Computed properties of SrCdAsCl (Pmm2)

SrCdAsCl was derived from SrCdAsI (Pmm2; itself a randomly generated crystal) by replacing I by Cl.

How was it computed?
We optimised the atoms and lattice with plane-wave PBEsol in VASP, keeping the symmetry.

Computing times, on virtual CPUs of a shared server
Method | k-points | One run
PBEsol (VASP) | 7×6×5 | not given
TASK (GPAW) | 7×6×5 | 64 s on 2 CPUs
One run is the wall time to compute the 4-atom cell from scratch, at fixed geometry with those k-points, plus any analysis of its bands, orbitals and charges, which differs between methods.

An atom moved by 0.9 Å as the cell relaxed, so its bonds may not be those that it was built with. The cell's proportions changed by 103% as it relaxed. A machine-learned potential finds that this structure, once disturbed, distorts and gains at least 127 meV per atom.

What does the calculation predict?
Formation energy (eV/atom): PBEsol gives −1.062
Volume per atom (Å³): PBEsol gives 25.83
Highest TO phonon at Γ (cm⁻¹): PBEsol gives 211

It has no band gap in PBEsol.

What is known of its stability?
The machine-learned potential SevenNet-l3i5+D3(BJ) relaxes the crystal into a higher symmetry, or very nearly so.

Where are the atoms?
The crystal is orthorhombic (Pmm2). Its primitive cell in POSCAR format:
SrCdAsCl
1.0
4.0931 0 0
0 6.2531 0
0 0 4.0374
As Sr Cd Cl
1 1 1 1
Direct
0 0.5 0.5953
0 0 0.5211
0.5 0.5 0.0959
0.5 0 0.0239

Sr has 2 As at 3.14 and 4 Cl at 2.87 to 2.88 Å; Cd has 4 As at 2.87 to 2.88 and 2 Cl at 3.14 Å.